Relaxed structures: Fm-3m MgO(100) on P-4m2 CdZnTe2(001) [zincblende (100)]

9 cells of MgO(100) on 4 of CdZnTe2(001), with [01-1] along [010]; the film is strained by −0.2% and −0.2% in the plane and +0.3% along its normal. The learned potential PET-MAD placed the film on the substrate, for up to three pairs of terminations. DFT then relaxed up to 6 Å on each side of the interface, with the rest of the substrate held and the rest of the film rigid, and the same atoms of each slab alone.

The interface (16 Cd, 81 Mg, 81 O, 32 Te and 16 Zn atoms), relaxed in r2SCAN+rVV10:
226
Lattice="0 8.861 0 -8.861 0 0 0 0 56" pbc="T T F"
Te -2.208 0.237 6.665
Zn -6.643 2.222 6.66
Te -2.206 4.206 6.662
Te -6.639 4.668 6.665
Zn -2.213 6.652 6.66
Te -6.636 8.637 6.662
Cd -8.853 4.429 8.446
Cd -4.42 4.427 8.443
Cd -8.851 8.857 8.443
Cd -4.422 8.859 8.446
Te -8.853 2.212 10.187
Te -4.438 2.214 10.188
Te -4.422 6.643 10.187
Te -0.008 6.645 10.188
Zn -6.646 2.215 11.638
Zn -2.215 2.215 11.638
Zn -6.646 6.646 11.638
Zn -2.215 6.646 11.638
Te -6.646 0 13.101
Te -2.215 0 13.101
Te -6.646 4.431 13.101
Te -2.215 4.431 13.101
Cd -4.431 0 14.828
Cd 0 0 14.828
Cd -4.431 4.431 14.828
Cd 0 4.431 14.828
Te -4.431 2.215 16.555
Te 0 2.215 16.555
Te -4.431 6.646 16.555
Te 0 6.646 16.555
Zn -6.646 2.215 18.018
Zn -2.215 2.215 18.018
Zn -6.646 6.646 18.018
Zn -2.215 6.646 18.018
Te -6.646 0 19.481
Te -2.215 0 19.481
Te -6.646 4.431 19.481
Te -2.215 4.431 19.481
Cd -4.431 0 21.208
Cd 0 0 21.208
Cd -4.431 4.431 21.208
Cd 0 4.431 21.208
Te -4.431 2.215 22.936
Te 0 2.215 22.936
Te -4.431 6.646 22.936
Te 0 6.646 22.936
Zn -6.646 2.215 24.399
Zn -2.215 2.215 24.399
Zn -6.646 6.646 24.399
Zn -2.215 6.646 24.399
Te -6.648 4.439 25.818
Te -6.647 8.852 25.816
Te -2.218 0.005 25.883
Te -2.219 4.425 25.884
Cd -8.812 4.504 27.574
Cd -4.485 4.503 27.576
Cd -8.811 8.78 27.571
Cd -4.485 8.779 27.574
Zn -2.209 2.209 29.2
Te -8.604 2.211 29.276
Te -4.674 2.21 29.28
Te -4.284 6.643 29.371
Te -0.185 6.644 29.364
Zn -6.668 6.632 30.294
O -6.677 6.617 32.288
O -6.679 0.687 32.548
Mg -8.163 2.186 32.531
Mg -5.196 2.186 32.533
O -6.679 3.685 32.549
O -3.71 0.708 32.587
O -0.788 0.708 32.584
Mg -2.25 2.186 32.623
O -3.71 3.665 32.588
O -0.788 3.664 32.585
Mg -8.207 5.104 32.59
Mg -5.151 5.103 32.593
Mg -2.249 5.147 32.609
O -3.728 6.616 32.637
O -0.77 6.616 32.635
Mg -8.208 8.13 32.59
Mg -5.15 8.13 32.593
Mg -2.249 8.086 32.607
Mg -6.68 0.717 34.665
Mg -3.725 0.714 34.688
Mg -0.772 0.714 34.687
O -8.154 2.186 34.677
O -5.205 2.186 34.678
O -2.249 2.186 34.706
Mg -6.68 3.655 34.665
Mg -3.725 3.658 34.688
Mg -0.772 3.658 34.687
O -2.248 5.134 34.713
O -8.135 5.153 34.674
O -5.223 5.153 34.676
Mg -6.679 6.617 34.743
Mg -3.721 6.617 34.698
Mg -0.776 6.616 34.697
O -8.135 8.08 34.674
O -5.223 8.08 34.675
O -2.248 8.099 34.712
O -6.679 0.708 36.787
O -3.731 0.709 36.792
O -0.767 0.708 36.791
Mg -8.153 2.186 36.788
Mg -5.206 2.186 36.789
Mg -2.249 2.186 36.794
O -6.679 3.664 36.787
O -3.731 3.663 36.792
O -0.767 3.663 36.792
Mg -8.156 5.135 36.798
Mg -5.202 5.135 36.798
Mg -2.249 5.138 36.795
O -6.679 6.617 36.8
O -3.731 6.616 36.794
O -0.766 6.616 36.794
Mg -8.156 8.098 36.798
Mg -5.202 8.098 36.798
Mg -2.249 8.095 36.795
Mg -6.679 0.709 38.897
Mg -3.726 0.709 38.897
Mg -0.772 0.709 38.897
O -8.156 2.186 38.897
O -5.202 2.186 38.897
O -2.249 2.186 38.897
Mg -6.679 3.663 38.897
Mg -3.726 3.663 38.897
Mg -0.772 3.663 38.897
O -8.156 5.14 38.897
O -5.202 5.14 38.897
O -2.249 5.14 38.897
Mg -6.679 6.616 38.897
Mg -3.726 6.616 38.897
Mg -0.772 6.616 38.897
O -8.156 8.093 38.897
O -5.202 8.093 38.897
O -2.249 8.093 38.897
O -6.679 0.709 40.996
O -3.726 0.709 40.996
O -0.772 0.709 40.996
Mg -8.156 2.186 40.996
Mg -5.202 2.186 40.996
Mg -2.249 2.186 40.996
O -6.679 3.663 40.996
O -3.726 3.663 40.996
O -0.772 3.663 40.996
Mg -8.156 5.14 40.996
Mg -5.202 5.14 40.996
Mg -2.249 5.14 40.996
O -6.679 6.616 40.996
O -3.726 6.616 40.996
O -0.772 6.616 40.996
Mg -8.156 8.093 40.996
Mg -5.202 8.093 40.996
Mg -2.249 8.093 40.996
Mg -6.679 0.709 43.096
Mg -3.726 0.709 43.096
Mg -0.772 0.709 43.096
O -8.156 2.186 43.096
O -5.202 2.186 43.096
O -2.249 2.186 43.096
Mg -6.679 3.663 43.096
Mg -3.726 3.663 43.096
Mg -0.772 3.663 43.096
O -8.156 5.14 43.096
O -5.202 5.14 43.096
O -2.249 5.14 43.096
Mg -6.679 6.616 43.096
Mg -3.726 6.616 43.096
Mg -0.772 6.616 43.096
O -8.156 8.093 43.096
O -5.202 8.093 43.096
O -2.249 8.093 43.096
O -6.681 0.709 45.181
O -3.727 0.709 45.181
O -0.774 0.709 45.181
Mg -8.158 2.186 45.198
Mg -5.205 2.186 45.198
Mg -2.251 2.186 45.198
O -6.681 3.662 45.181
O -3.727 3.662 45.181
O -0.774 3.662 45.181
Mg -8.158 5.139 45.198
Mg -5.205 5.139 45.198
Mg -2.251 5.139 45.198
O -6.681 6.616 45.181
O -3.727 6.616 45.181
O -0.774 6.616 45.181
Mg -8.158 8.093 45.198
Mg -5.205 8.093 45.198
Mg -2.251 8.093 45.198
Mg -6.682 0.709 47.294
Mg -3.728 0.709 47.294
Mg -0.774 0.709 47.294
O -8.159 2.185 47.276
O -5.205 2.185 47.276
O -2.252 2.185 47.276
Mg -6.682 3.663 47.294
Mg -3.728 3.663 47.294
Mg -0.774 3.663 47.294
O -8.159 5.139 47.276
O -5.205 5.139 47.276
O -2.252 5.139 47.276
Mg -6.682 6.616 47.294
Mg -3.728 6.616 47.294
Mg -0.774 6.616 47.294
O -8.159 8.093 47.276
O -5.205 8.093 47.276
O -2.252 8.093 47.276
O -6.682 0.709 49.4
O -3.728 0.709 49.4
O -0.774 0.709 49.4
Mg -8.159 2.186 49.385
Mg -5.205 2.186 49.385
Mg -2.252 2.186 49.385
O -6.682 3.663 49.4
O -3.728 3.663 49.4
O -0.774 3.663 49.4
Mg -8.159 5.139 49.385
Mg -5.205 5.139 49.385
Mg -2.252 5.139 49.385
O -6.682 6.616 49.4
O -3.728 6.616 49.4
O -0.774 6.616 49.4
Mg -8.159 8.093 49.385
Mg -5.205 8.093 49.385
Mg -2.252 8.093 49.385

The strained slab of Fm-3m MgO(100) alone (81 Mg and 81 O atoms), relaxed in r2SCAN+rVV10:
162
Lattice="0 8.861 0 -8.861 0 0 0 0 30.24" pbc="T T F"
O -6.679 0.708 6.687
O -3.726 0.708 6.687
O -0.772 0.708 6.687
Mg -8.156 2.185 6.728
Mg -5.202 2.185 6.728
Mg -2.249 2.185 6.728
O -6.679 3.662 6.687
O -3.726 3.662 6.687
O -0.772 3.662 6.687
Mg -8.156 5.139 6.728
Mg -5.202 5.139 6.728
Mg -2.249 5.139 6.728
O -6.679 6.615 6.687
O -3.726 6.615 6.687
O -0.772 6.615 6.687
Mg -8.156 8.092 6.728
Mg -5.202 8.092 6.728
Mg -2.249 8.092 6.728
Mg -6.679 0.708 8.81
Mg -3.726 0.708 8.81
Mg -0.772 0.708 8.81
O -8.156 2.185 8.817
O -5.202 2.185 8.817
O -2.249 2.185 8.817
Mg -6.679 3.662 8.81
Mg -3.726 3.662 8.81
Mg -0.772 3.662 8.81
O -8.156 5.139 8.817
O -5.202 5.139 8.817
O -2.249 5.139 8.817
Mg -6.679 6.615 8.81
Mg -3.726 6.615 8.81
Mg -0.772 6.615 8.81
O -8.156 8.092 8.817
O -5.202 8.092 8.817
O -2.249 8.092 8.817
O -6.679 0.708 10.917
O -3.725 0.708 10.917
O -0.772 0.708 10.917
Mg -8.156 2.185 10.918
Mg -5.202 2.185 10.918
Mg -2.249 2.185 10.918
O -6.679 3.662 10.917
O -3.725 3.662 10.917
O -0.772 3.662 10.917
Mg -8.156 5.139 10.918
Mg -5.202 5.139 10.918
Mg -2.249 5.139 10.918
O -6.679 6.615 10.917
O -3.725 6.615 10.917
O -0.772 6.615 10.917
Mg -8.156 8.092 10.918
Mg -5.202 8.092 10.918
Mg -2.249 8.092 10.918
Mg -6.679 0.708 13.02
Mg -3.725 0.708 13.02
Mg -0.772 0.708 13.02
O -8.156 2.185 13.02
O -5.202 2.185 13.02
O -2.248 2.185 13.02
Mg -6.679 3.662 13.02
Mg -3.725 3.662 13.02
Mg -0.772 3.662 13.02
O -8.156 5.139 13.02
O -5.202 5.139 13.02
O -2.248 5.139 13.02
Mg -6.679 6.615 13.02
Mg -3.725 6.615 13.02
Mg -0.772 6.615 13.02
O -8.156 8.092 13.02
O -5.202 8.092 13.02
O -2.248 8.092 13.02
O -6.679 0.708 15.12
O -3.725 0.708 15.12
O -0.772 0.708 15.12
Mg -8.156 2.185 15.12
Mg -5.202 2.185 15.12
Mg -2.248 2.185 15.12
O -6.679 3.662 15.12
O -3.725 3.662 15.12
O -0.772 3.662 15.12
Mg -8.156 5.139 15.12
Mg -5.202 5.139 15.12
Mg -2.248 5.139 15.12
O -6.679 6.615 15.12
O -3.725 6.615 15.12
O -0.772 6.615 15.12
Mg -8.156 8.092 15.12
Mg -5.202 8.092 15.12
Mg -2.248 8.092 15.12
Mg -6.679 0.708 17.22
Mg -3.725 0.708 17.22
Mg -0.772 0.708 17.22
O -8.156 2.185 17.22
O -5.202 2.185 17.22
O -2.248 2.185 17.22
Mg -6.679 3.662 17.22
Mg -3.725 3.662 17.22
Mg -0.772 3.662 17.22
O -8.156 5.139 17.22
O -5.202 5.139 17.22
O -2.248 5.139 17.22
Mg -6.679 6.615 17.22
Mg -3.725 6.615 17.22
Mg -0.772 6.615 17.22
O -8.156 8.092 17.22
O -5.202 8.092 17.22
O -2.248 8.092 17.22
O -6.681 0.708 19.304
O -3.727 0.708 19.304
O -0.773 0.708 19.304
Mg -8.158 2.185 19.322
Mg -5.204 2.185 19.322
Mg -2.25 2.185 19.322
O -6.681 3.661 19.304
O -3.727 3.661 19.304
O -0.773 3.661 19.304
Mg -8.158 5.138 19.322
Mg -5.204 5.138 19.322
Mg -2.25 5.138 19.322
O -6.681 6.615 19.304
O -3.727 6.615 19.304
O -0.773 6.615 19.304
Mg -8.158 8.092 19.322
Mg -5.204 8.092 19.322
Mg -2.25 8.092 19.322
Mg -6.681 0.708 21.418
Mg -3.728 0.708 21.418
Mg -0.774 0.708 21.418
O -8.159 2.184 21.399
O -5.205 2.184 21.399
O -2.251 2.184 21.399
Mg -6.681 3.662 21.418
Mg -3.728 3.662 21.418
Mg -0.774 3.662 21.418
O -8.159 5.138 21.399
O -5.205 5.138 21.399
O -2.251 5.138 21.399
Mg -6.681 6.615 21.418
Mg -3.728 6.615 21.418
Mg -0.774 6.615 21.418
O -8.159 8.092 21.399
O -5.205 8.092 21.399
O -2.251 8.092 21.399
O -6.681 0.708 23.524
O -3.727 0.708 23.524
O -0.774 0.708 23.524
Mg -8.158 2.185 23.508
Mg -5.205 2.185 23.508
Mg -2.251 2.185 23.508
O -6.681 3.662 23.524
O -3.727 3.662 23.524
O -0.774 3.662 23.524
Mg -8.158 5.138 23.508
Mg -5.205 5.138 23.508
Mg -2.251 5.138 23.508
O -6.681 6.615 23.524
O -3.727 6.615 23.524
O -0.774 6.615 23.524
Mg -8.158 8.092 23.508
Mg -5.205 8.092 23.508
Mg -2.251 8.092 23.508
